Relaxed structures from a DFT study of these cases:
- MoO2Cl2 adsorbed on a full inhibitor layer of butanethiol (bound by BuSH → C4H9* + S* + ½ H2; 2.7 per nm²), less one molecule per cell, on bare W(110)
- the reaction MoO2Cl2 → MoO2Cl* + Cl* at a full inhibitor layer of butanethiol (bound by BuSH → C4H9* + S* + ½ H2; 2.7 per nm²) on bare W(110)
- the reaction MoO2Cl2 → MoO2Cl* + Cl* at a full inhibitor layer of butanethiol (bound by BuSH → C4H9* + S* + ½ H2; 2.7 per nm²), less one molecule per cell, on bare W(110)
- the reaction [S]* + MoO2Cl2 → Cl* + [S]MoO2Cl* at a full inhibitor layer of butanethiol (bound by BuSH → C4H9* + S* + ½ H2; 2.7 per nm²) on bare W(110)
- MoO2Cl2 adsorbed on a full inhibitor layer of butanethiol (bound by BuSH → C4H9* + S* + ½ H2; 2.7 per nm²) on bare W(110)
- the reaction MoO2Cl2 → MoOCl2* + O* at a full inhibitor layer of butanethiol (bound by BuSH → C4H9* + S* + ½ H2; 2.7 per nm²) on bare W(110)

They can include metastable forms and reference structures, such as a clean host or a free molecule. Learned potentials proposed many of the starting structures, and made any amorphous part.

A slab (C16ClH36S3W84), relaxed in r2SCAN+rVV10 with the first 42 atoms held:
140
Lattice="12.9382 0 0 -5.9863 11.47 0 0 0 27.5" pbc="T T F"
W 3.862 0.273 6
W 11.586 0.819 6
W 6.373 1.365 6
W 1.159 1.912 6
W 8.883 2.458 6
W 3.669 3.004 6
W -1.545 3.55 6
W 6.179 4.096 6
W 0.965 4.643 6
W 8.69 5.189 6
W 3.476 5.735 6
W -1.738 6.281 6
W 5.986 6.827 6
W 0.772 7.374 6
W 8.497 7.92 6
W 3.283 8.466 6
W -1.931 9.012 6
W 5.793 9.558 6
W 0.579 10.104 6
W -4.635 10.651 6
W 3.09 11.197 6
W 0 0 8.235
W 7.724 0.546 8.235
W 2.51 1.092 8.235
W 10.235 1.639 8.235
W 5.021 2.185 8.235
W -0.193 2.731 8.235
W 7.531 3.277 8.235
W 2.317 3.823 8.235
W 10.042 4.37 8.235
W 4.828 4.916 8.235
W -0.386 5.462 8.235
W 7.338 6.008 8.235
W 2.124 6.554 8.235
W -3.09 7.101 8.235
W 4.635 7.647 8.235
W -0.579 8.193 8.235
W 7.145 8.739 8.235
W 1.931 9.285 8.235
W -3.283 9.832 8.235
W 4.441 10.378 8.235
W -0.772 10.924 8.235
W -1.557 3.557 10.443
W 0.987 4.636 10.442
W 8.711 5.189 10.438
W 3.891 0.264 10.463
W 11.583 0.828 10.479
W 6.368 1.357 10.473
W 1.168 1.91 10.467
W 8.881 2.462 10.475
W 3.677 3.014 10.517
W 6.171 4.088 10.503
W 3.48 5.735 10.526
W -1.74 6.287 10.461
W 5.979 6.822 10.471
W 0.77 7.367 10.488
W 8.477 7.935 10.469
W 3.273 8.468 10.451
W -1.933 9.004 10.492
W 5.791 9.568 10.485
W 0.57 10.101 10.451
W -4.644 10.654 10.491
W 3.092 11.201 10.474
W 7.792 0.51 12.615
W 2.543 1.038 12.568
W -0.211 2.753 12.592
W 7.56 3.277 12.596
W 10.032 4.382 12.628
W -0.344 5.42 12.602
W 7.378 5.984 12.635
W -3.151 7.113 12.632
W 7.117 8.732 12.629
W 1.898 9.234 12.605
W 4.457 10.445 12.644
W -0.78 10.905 12.641
W 0.032 0.015 12.742
W 10.255 1.682 12.72
W 2.331 3.792 12.739
W 4.87 4.936 12.694
W 2.096 6.557 12.722
W 4.568 7.748 12.703
W -0.622 8.197 12.672
W 5.062 2.116 12.809
W -3.326 9.822 12.752
C 9.457 0.378 14.395
S 1.197 1.934 14.359
S -1.673 6.34 14.356
S 5.902 6.574 14.391
C 2.687 7.929 14.45
C -5.073 9.922 14.448
H 10.594 2.305 14.624
Cl 4.047 3.681 14.65
H 1.677 5.935 14.636
H -0.818 11.099 14.636
H 8.371 0.224 14.662
C 5.027 0.77 14.672
H 2.212 8.942 14.654
H -2.795 9.974 14.683
H 7.258 10.835 14.725
H 3.949 10.863 14.692
H 3.723 8.064 14.83
H 7.233 9.107 14.861
H 4.019 0.827 15.103
C 10.036 1.497 15.245
H 6.964 1.551 15.298
C 1.953 6.872 15.256
C -3.785 9.966 15.272
H 0.965 7.242 15.544
H 9.222 2.087 15.677
H -3.803 7.866 15.681
H 11.854 0.531 15.813
C 6.023 1.22 15.755
H -3.719 10.927 15.794
H 3.693 5.97 16.138
C -3.66 8.796 16.242
H -1.497 8.766 16.247
C 11.048 1.087 16.303
H 5.616 2.108 16.251
H -0.86 2.99 16.344
H 0.726 10.728 16.296
H 1.763 4.363 16.437
C 2.706 6.315 16.458
C 6.31 0.147 16.801
H 10.563 0.394 17.001
C 11.611 2.291 17.044
C -2.324 8.777 16.964
H -4.483 8.861 16.962
C 1.936 5.189 17.132
H 2.875 7.14 17.16
H -0.621 11.302 17.257
H 8.234 0.913 17.445
H 0.959 5.536 17.48
H 10.82 2.827 17.575
H -2.229 7.89 17.593
H -2.206 9.658 17.6
H -0.571 1.994 17.772
C 7.275 0.618 17.88
H 2.48 4.794 17.992
H 6.876 1.485 18.41
H 1.485 11.306 18.616

A molecule (ClMoO2S, net moment 1 μB), relaxed in r2SCAN+rVV10:
5
ClMoO2S
S 0.864 -0.216 -2.014
Mo 0.041 0.009 0.116
O 0.705 1.427 0.739
O 0.605 -1.316 0.992
Cl -2.215 0.096 0.167

A slab (C12Cl2H27MoO2S3W84), relaxed in r2SCAN+rVV10 with the first 42 atoms held:
131
Lattice="12.9382 0 0 -5.9863 11.47 0 0 0 25" pbc="T T F"
W 3.862 0.273 6
W 11.586 0.819 6
W 6.373 1.365 6
W 1.159 1.912 6
W 8.883 2.458 6
W 3.669 3.004 6
W -1.545 3.55 6
W 6.179 4.096 6
W 0.965 4.643 6
W 8.69 5.189 6
W 3.476 5.735 6
W -1.738 6.281 6
W 5.986 6.827 6
W 0.772 7.374 6
W 8.497 7.92 6
W 3.283 8.466 6
W -1.931 9.012 6
W 5.793 9.558 6
W 0.579 10.104 6
W -4.635 10.651 6
W 3.09 11.197 6
W 0 0 8.235
W 7.724 0.546 8.235
W 2.51 1.092 8.235
W 10.235 1.639 8.235
W 5.021 2.185 8.235
W -0.193 2.731 8.235
W 7.531 3.277 8.235
W 2.317 3.823 8.235
W 10.042 4.37 8.235
W 4.828 4.916 8.235
W -0.386 5.462 8.235
W 7.338 6.008 8.235
W 2.124 6.554 8.235
W -3.09 7.101 8.235
W 4.635 7.647 8.235
W -0.579 8.193 8.235
W 7.145 8.739 8.235
W 1.931 9.285 8.235
W -3.283 9.832 8.235
W 4.441 10.378 8.235
W -0.772 10.924 8.235
W 3.637 3.041 10.421
W -1.544 3.54 10.414
W 5.961 6.817 10.449
W 3.877 0.253 10.456
W 11.593 0.815 10.469
W 6.387 1.345 10.488
W 1.16 1.897 10.466
W 8.869 2.45 10.506
W 6.166 4.095 10.487
W 0.962 4.647 10.468
W 8.675 5.191 10.481
W 3.464 5.755 10.472
W -1.75 6.281 10.506
W 0.771 7.379 10.484
W 8.495 7.919 10.49
W 3.285 8.463 10.466
W -1.933 9.014 10.511
W 5.813 9.553 10.465
W 0.588 10.123 10.457
W -4.625 10.65 10.485
W 3.105 11.194 10.475
W 4.931 2.212 12.535
W 2.54 1.091 12.617
W -0.237 2.769 12.61
W 2.329 3.851 12.605
W 10.065 4.267 12.599
W 7.278 6.017 12.628
W -0.55 8.243 12.644
W 7.129 8.696 12.627
W 1.939 9.264 12.614
W 4.486 10.402 12.614
W 7.805 0.525 12.717
W 10.308 1.602 12.71
W -0.426 5.457 12.663
W 2.124 6.548 12.715
W 4.624 7.663 12.65
W -3.297 9.835 12.739
W -5.931 11.446 12.684
W 7.563 3.256 12.756
W 4.829 4.893 12.762
W -3.13 7.03 12.762
W -0.74 10.909 12.849
S 1.353 2.282 14.343
O 7.432 2.01 14.434
S 8.697 5.145 14.365
S -1.321 6.883 14.428
C 2.835 7.914 14.379
C -5.005 9.964 14.372
C 9.671 0.258 14.46
H 10.714 2.255 14.577
H 1.823 5.931 14.637
H 2.412 8.949 14.614
H -2.734 9.931 14.639
H 3.907 7.993 14.719
H 7.315 9.093 14.739
H 4.244 10.787 14.735
H -5.651 10.852 14.668
H 8.633 0.046 14.79
Mo 5.611 1.59 14.763
O -0.56 11.181 14.761
Cl 5.18 4.283 15.133
C 10.215 1.442 15.24
C 2.095 6.898 15.228
C -3.736 10.04 15.216
H 1.115 7.294 15.5
H -3.617 11.048 15.624
H 9.378 1.995 15.67
H 12.129 0.649 15.797
H -3.729 7.994 15.873
H 3.882 6.179 16.178
C 11.281 1.143 16.283
H -0.807 3.136 16.262
C -3.637 8.99 16.318
H 2.241 4.319 16.362
H -1.476 9.009 16.44
C 2.848 6.392 16.452
Cl 4.077 1.651 16.553
H 10.868 0.43 17.004
C -1.189 2.41 16.985
H -4.498 9.124 16.983
C 2.203 5.158 17.061
C -2.339 9.119 17.101
H 2.869 7.216 17.175
H 1.156 5.344 17.317
H 10.927 2.88 17.53
H -2.265 10.102 17.572
H -0.387 2.196 17.694
H -2.274 8.355 17.876
H 2.726 4.847 17.966

A slab (C12Cl2H27MoO2S3W84), relaxed in r2SCAN+rVV10 with the first 42 atoms held:
131
Lattice="12.9382 0 0 -5.9863 11.47 0 0 0 25" pbc="T T F"
W 3.862 0.273 6
W 11.586 0.819 6
W 6.373 1.365 6
W 1.159 1.912 6
W 8.883 2.458 6
W 3.669 3.004 6
W -1.545 3.55 6
W 6.179 4.096 6
W 0.965 4.643 6
W 8.69 5.189 6
W 3.476 5.735 6
W -1.738 6.281 6
W 5.986 6.827 6
W 0.772 7.374 6
W 8.497 7.92 6
W 3.283 8.466 6
W -1.931 9.012 6
W 5.793 9.558 6
W 0.579 10.104 6
W -4.635 10.651 6
W 3.09 11.197 6
W 0 0 8.235
W 7.724 0.546 8.235
W 2.51 1.092 8.235
W 10.235 1.639 8.235
W 5.021 2.185 8.235
W -0.193 2.731 8.235
W 7.531 3.277 8.235
W 2.317 3.823 8.235
W 10.042 4.37 8.235
W 4.828 4.916 8.235
W -0.386 5.462 8.235
W 7.338 6.008 8.235
W 2.124 6.554 8.235
W -3.09 7.101 8.235
W 4.635 7.647 8.235
W -0.579 8.193 8.235
W 7.145 8.739 8.235
W 1.931 9.285 8.235
W -3.283 9.832 8.235
W 4.441 10.378 8.235
W -0.772 10.924 8.235
W 3.879 0.254 10.436
W -1.552 3.546 10.416
W 5.951 6.814 10.446
W 0.583 10.119 10.448
W 11.598 0.819 10.479
W 6.419 1.367 10.466
W 1.163 1.898 10.456
W 8.884 2.448 10.49
W 3.66 3.039 10.466
W 6.173 4.091 10.495
W 0.964 4.639 10.471
W 8.667 5.182 10.494
W 3.463 5.747 10.476
W -1.75 6.28 10.499
W 0.769 7.371 10.476
W 8.49 7.924 10.482
W 3.28 8.468 10.471
W -1.944 9.002 10.484
W 5.812 9.563 10.471
W -4.626 10.656 10.492
W 3.114 11.2 10.482
W 2.591 1.091 12.597
W 5.005 2.197 12.587
W -0.273 2.786 12.596
W 2.287 3.826 12.61
W 10.035 4.286 12.616
W 7.271 6.028 12.621
W 4.634 7.682 12.643
W -0.543 8.256 12.635
W 7.13 8.713 12.619
W 1.953 9.219 12.609
W 4.49 10.43 12.639
W -0.761 10.886 12.631
W 0.069 0.029 12.719
W 7.749 0.49 12.689
W 10.24 1.632 12.715
W -0.433 5.467 12.658
W 2.129 6.54 12.712
W -3.109 7.077 12.75
W 4.799 4.917 12.84
W -3.301 9.829 12.75
W 7.547 3.25 12.859
S 1.215 2.037 14.318
S 8.815 5.453 14.355
S -1.27 6.906 14.425
C 2.868 7.895 14.386
C -4.999 9.95 14.391
C 9.629 0.307 14.476
H 10.712 2.273 14.615
H 1.806 5.928 14.617
H 2.47 8.929 14.634
H -2.715 10.042 14.629
H 3.946 7.94 14.721
H 4.235 10.836 14.718
H 7.275 10.83 14.673
Cl 6.258 0.057 14.828
O 7.257 3.023 14.836
O 4.925 4.741 14.814
H 7.342 9.079 14.775
H 8.63 0.082 14.86
Mo 5.435 2.975 14.893
C 2.106 6.881 15.219
C -3.723 10.083 15.218
C 10.187 1.485 15.267
H 1.134 7.299 15.488
H -3.656 11.097 15.624
H 9.352 2.05 15.687
H 12.054 0.61 15.858
H -3.615 8.044 15.889
H 3.819 5.992 16.169
C 11.223 1.146 16.33
H -0.767 3.094 16.32
C -3.553 9.046 16.323
H 1.946 4.342 16.357
C 2.817 6.322 16.444
H -1.391 9.131 16.378
Cl 4.053 2.017 16.494
H 10.766 0.454 17.045
C -1.202 2.392 17.037
H -4.397 9.152 17.013
C 2.033 5.174 17.063
C -2.236 9.233 17.062
H 2.923 7.146 17.16
H 1.022 5.488 17.339
H -2.179 10.226 17.515
H 10.925 2.907 17.556
H -0.432 2.145 17.768
H -2.121 8.488 17.851
H 2.529 4.79 17.954

A slab (C12Cl2H27MoO2S3W84), relaxed in r2SCAN+rVV10 with the first 42 atoms held:
131
Lattice="12.9382 0 0 -5.9863 11.47 0 0 0 25" pbc="T T F"
W 3.862 0.273 6
W 11.586 0.819 6
W 6.373 1.365 6
W 1.159 1.912 6
W 8.883 2.458 6
W 3.669 3.004 6
W -1.545 3.55 6
W 6.179 4.096 6
W 0.965 4.643 6
W 8.69 5.189 6
W 3.476 5.735 6
W -1.738 6.281 6
W 5.986 6.827 6
W 0.772 7.374 6
W 8.497 7.92 6
W 3.283 8.466 6
W -1.931 9.012 6
W 5.793 9.558 6
W 0.579 10.104 6
W -4.635 10.651 6
W 3.09 11.197 6
W 0 0 8.235
W 7.724 0.546 8.235
W 2.51 1.092 8.235
W 10.235 1.639 8.235
W 5.021 2.185 8.235
W -0.193 2.731 8.235
W 7.531 3.277 8.235
W 2.317 3.823 8.235
W 10.042 4.37 8.235
W 4.828 4.916 8.235
W -0.386 5.462 8.235
W 7.338 6.008 8.235
W 2.124 6.554 8.235
W -3.09 7.101 8.235
W 4.635 7.647 8.235
W -0.579 8.193 8.235
W 7.145 8.739 8.235
W 1.931 9.285 8.235
W -3.283 9.832 8.235
W 4.441 10.378 8.235
W -0.772 10.924 8.235
W 3.878 0.249 10.45
W -1.55 3.553 10.409
W 5.968 6.832 10.439
W 11.591 0.825 10.475
W 6.386 1.351 10.466
W 1.162 1.896 10.465
W 8.878 2.461 10.477
W 3.656 3.022 10.453
W 6.178 4.11 10.51
W 0.972 4.638 10.469
W 8.68 5.194 10.487
W 3.479 5.744 10.481
W -1.744 6.287 10.505
W 0.776 7.369 10.485
W 8.497 7.929 10.481
W 3.28 8.463 10.475
W -1.932 9.009 10.515
W 5.802 9.573 10.471
W 0.584 10.11 10.461
W -4.626 10.663 10.502
W 3.098 11.201 10.474
W 7.81 0.522 12.644
W 2.61 1.088 12.631
W 4.999 2.147 12.553
W -0.269 2.799 12.592
W 2.316 3.819 12.609
W 10.037 4.309 12.605
W 7.3 6.105 12.632
W 7.118 8.717 12.621
W 1.945 9.212 12.609
W 4.48 10.445 12.63
W 0.069 0.042 12.734
W 10.251 1.654 12.701
W 4.845 4.883 12.713
W -0.415 5.459 12.659
W 2.148 6.525 12.717
W 4.644 7.66 12.655
W -0.55 8.228 12.657
W -3.305 9.84 12.739
W 7.527 3.305 12.774
W -3.12 7.073 12.752
W -0.702 10.94 12.789
O 5.735 3.396 14.006
S 1.132 1.948 14.317
C 9.484 0.365 14.393
S 8.553 4.992 14.378
S -1.338 6.857 14.439
C 2.909 7.84 14.385
C -5.029 9.946 14.36
H 10.723 2.231 14.589
H 1.783 5.884 14.565
H 8.404 0.255 14.704
H 3.995 7.952 14.689
H 2.455 8.837 14.665
H 7.257 9.072 14.677
H -2.806 9.75 14.722
H 3.969 10.844 14.682
H 7.268 10.824 14.686
Mo 5.275 1.453 15.019
C 10.107 1.478 15.219
C 2.276 6.734 15.208
C -3.798 9.944 15.264
Cl -0.305 10.593 15.298
H 9.316 2.108 15.625
H 4.139 5.74 15.557
H 1.395 7.11 15.736
H -3.646 10.939 15.69
O 3.787 1.574 15.782
H 11.88 0.45 15.858
H 2.374 4.011 15.916
H -4.007 7.895 15.877
C 3.233 5.986 16.127
C 11.074 1.04 16.308
H -0.791 2.921 16.386
C -3.882 8.874 16.353
Cl 7.026 2.056 16.48
C 2.623 4.723 16.709
H -1.774 8.587 16.76
H 3.54 6.673 16.924
H 8.139 9.067 16.922
H 10.533 0.373 16.989
C 11.642 2.231 17.066
H 1.707 4.942 17.263
C -2.686 8.863 17.29
H 3.319 4.221 17.381
H 10.846 2.781 17.571
H -2.527 9.847 17.739
H -0.571 1.913 17.817
H -2.838 8.142 18.094

A slab (C12Cl2H27MoO2S3W84), relaxed in r2SCAN+rVV10 with the first 42 atoms held:
131
Lattice="12.9382 0 0 -5.9863 11.47 0 0 0 25" pbc="T T F"
W 3.862 0.273 6
W 11.586 0.819 6
W 6.373 1.365 6
W 1.159 1.912 6
W 8.883 2.458 6
W 3.669 3.004 6
W -1.545 3.55 6
W 6.179 4.096 6
W 0.965 4.643 6
W 8.69 5.189 6
W 3.476 5.735 6
W -1.738 6.281 6
W 5.986 6.827 6
W 0.772 7.374 6
W 8.497 7.92 6
W 3.283 8.466 6
W -1.931 9.012 6
W 5.793 9.558 6
W 0.579 10.104 6
W -4.635 10.651 6
W 3.09 11.197 6
W 0 0 8.235
W 7.724 0.546 8.235
W 2.51 1.092 8.235
W 10.235 1.639 8.235
W 5.021 2.185 8.235
W -0.193 2.731 8.235
W 7.531 3.277 8.235
W 2.317 3.823 8.235
W 10.042 4.37 8.235
W 4.828 4.916 8.235
W -0.386 5.462 8.235
W 7.338 6.008 8.235
W 2.124 6.554 8.235
W -3.09 7.101 8.235
W 4.635 7.647 8.235
W -0.579 8.193 8.235
W 7.145 8.739 8.235
W 1.931 9.285 8.235
W -3.283 9.832 8.235
W 4.441 10.378 8.235
W -0.772 10.924 8.235
W 3.886 0.257 10.446
W -1.548 3.536 10.423
W 5.97 6.843 10.424
W 0.577 10.101 10.434
W 11.593 0.827 10.492
W 6.373 1.364 10.482
W 1.166 1.907 10.463
W 8.888 2.465 10.509
W 3.656 3.016 10.477
W 6.168 4.104 10.483
W 0.965 4.637 10.46
W 8.679 5.201 10.477
W 3.463 5.733 10.497
W -1.749 6.282 10.498
W 0.775 7.364 10.484
W 8.49 7.923 10.49
W 3.284 8.465 10.463
W -1.942 8.999 10.501
W 5.81 9.568 10.48
W -4.627 10.654 10.489
W 3.131 11.202 10.461
W 7.72 0.457 12.567
W 2.606 1.028 12.568
W -0.244 2.774 12.597
W 10.116 4.323 12.586
W 4.862 4.974 12.626
W 7.276 6.032 12.638
W -0.554 8.234 12.635
W 7.119 8.728 12.632
W 1.948 9.262 12.611
W 4.468 10.438 12.634
W 0.074 0.038 12.702
W 5.084 2.178 12.709
W 7.572 3.313 12.739
W 2.315 3.793 12.694
W -0.4 5.444 12.669
W 2.123 6.556 12.696
W 4.629 7.683 12.656
W -3.305 9.803 12.744
W -3.125 7.041 12.752
W -0.818 10.87 12.806
W 10.255 1.557 12.934
O 8.331 1.846 13.978
S 1.256 1.997 14.304
S 8.65 5.063 14.357
S -1.313 6.879 14.429
C 2.853 7.914 14.365
C -5.052 9.977 14.413
Cl 4.001 3.838 14.603
H 2.446 8.943 14.629
Mo 6.408 1.143 14.656
H 10.888 2.291 14.713
H 1.847 5.947 14.682
H 3.944 7.996 14.672
H -5.673 10.868 14.718
C 10.268 0.12 14.795
H 7.256 9.118 14.769
H -2.864 9.596 14.787
O -0.608 11.097 14.782
H 5.028 10.841 15.089
H 3.288 11.247 15.088
C 2.157 6.897 15.256
C -3.783 10.061 15.271
H -3.519 11.108 15.419
C 10.563 1.454 15.46
H 1.194 7.3 15.575
H 9.643 1.873 15.872
H -0.369 1.002 16.122
H 3.946 6.054 16.106
H 7.803 7.654 16.14
H -0.632 3.512 16.172
H -3.406 7.334 16.166
C 2.97 6.408 16.448
C 11.662 1.472 16.513
Cl 6.718 2.437 16.587
H 2.028 4.461 16.59
C -3.902 9.388 16.648
C 8.737 7.899 16.652
C -0.972 2.881 16.999
H 3.158 7.276 17.091
C 2.242 5.323 17.227
H -2.967 9.58 17.182
H -4.686 9.931 17.189
H 11.317 0.844 17.342
H 11.074 3.346 17.425
H 1.288 5.692 17.614
H 8.648 7.537 17.677
H -0.191 2.879 17.761
H 2.839 4.974 18.07

A slab (C12Cl2H27MoO2S3W84), relaxed in r2SCAN+rVV10 with the first 42 atoms held:
131
Lattice="12.9382 0 0 -5.9863 11.47 0 0 0 25" pbc="T T F"
W 3.862 0.273 6
W 11.586 0.819 6
W 6.373 1.365 6
W 1.159 1.912 6
W 8.883 2.458 6
W 3.669 3.004 6
W -1.545 3.55 6
W 6.179 4.096 6
W 0.965 4.643 6
W 8.69 5.189 6
W 3.476 5.735 6
W -1.738 6.281 6
W 5.986 6.827 6
W 0.772 7.374 6
W 8.497 7.92 6
W 3.283 8.466 6
W -1.931 9.012 6
W 5.793 9.558 6
W 0.579 10.104 6
W -4.635 10.651 6
W 3.09 11.197 6
W 0 0 8.235
W 7.724 0.546 8.235
W 2.51 1.092 8.235
W 10.235 1.639 8.235
W 5.021 2.185 8.235
W -0.193 2.731 8.235
W 7.531 3.277 8.235
W 2.317 3.823 8.235
W 10.042 4.37 8.235
W 4.828 4.916 8.235
W -0.386 5.462 8.235
W 7.338 6.008 8.235
W 2.124 6.554 8.235
W -3.09 7.101 8.235
W 4.635 7.647 8.235
W -0.579 8.193 8.235
W 7.145 8.739 8.235
W 1.931 9.285 8.235
W -3.283 9.832 8.235
W 4.441 10.378 8.235
W -0.772 10.924 8.235
W 3.879 0.254 10.436
W -1.553 3.547 10.418
W 5.953 6.815 10.445
W 0.582 10.119 10.449
W 11.597 0.819 10.48
W 6.417 1.367 10.467
W 1.163 1.899 10.456
W 8.884 2.448 10.491
W 3.661 3.038 10.467
W 6.173 4.091 10.494
W 0.963 4.638 10.471
W 8.668 5.182 10.495
W 3.462 5.748 10.477
W -1.75 6.28 10.5
W 0.769 7.369 10.476
W 8.491 7.924 10.483
W 3.28 8.469 10.47
W -1.943 9.002 10.485
W 5.813 9.563 10.47
W -4.626 10.656 10.492
W 3.112 11.2 10.482
W 2.589 1.091 12.597
W 5.005 2.198 12.589
W -0.272 2.785 12.598
W 2.284 3.824 12.613
W 10.035 4.285 12.619
W 7.273 6.03 12.621
W 4.636 7.686 12.643
W -0.541 8.256 12.637
W 7.131 8.715 12.619
W 1.952 9.217 12.609
W 4.49 10.43 12.637
W -0.763 10.885 12.631
W 0.067 0.029 12.718
W 7.749 0.494 12.689
W 10.238 1.632 12.716
W -0.429 5.468 12.66
W 2.132 6.536 12.708
W -3.3 9.829 12.749
W 4.801 4.923 12.833
W -3.104 7.079 12.751
W 7.542 3.249 12.858
S 1.219 2.046 14.32
S 8.817 5.46 14.356
S -1.263 6.907 14.429
C 2.875 7.896 14.371
C -4.999 9.953 14.392
C 9.625 0.297 14.471
H 10.71 2.258 14.63
H 2.473 8.926 14.631
H -2.716 10.039 14.63
H 1.919 5.9 14.679
H 3.961 7.961 14.688
H 4.232 10.824 14.708
H 7.276 10.832 14.675
Cl 6.253 0.069 14.824
O 7.253 3.031 14.839
O 4.917 4.765 14.809
H 7.341 9.082 14.776
H 8.627 0.065 14.855
Mo 5.432 3.002 14.895
C 2.156 6.877 15.245
C -3.722 10.085 15.219
C 10.182 1.468 15.273
H 1.172 7.269 15.508
H -3.653 11.1 15.622
H 9.345 2.029 15.696
H 12.044 0.585 15.864
H -3.62 8.046 15.892
H 3.915 6.102 16.211
C 11.208 1.111 16.339
C -3.556 9.049 16.325
H -0.775 3.054 16.374
H -1.394 9.124 16.387
Cl 4.049 2.056 16.502
C 2.921 6.448 16.495
H 2.408 5.594 16.946
H 10.745 0.406 17.038
H -4.402 9.158 17.014
C -1.224 2.344 17.073
H 3.551 8.448 17.074
C -2.241 9.235 17.068
C 3.008 7.597 17.494
H -2.181 10.229 17.515
H 10.896 2.854 17.587
H -0.467 2.082 17.813
H 2.015 7.947 17.785
H -2.133 8.494 17.861
H 3.535 7.285 18.397
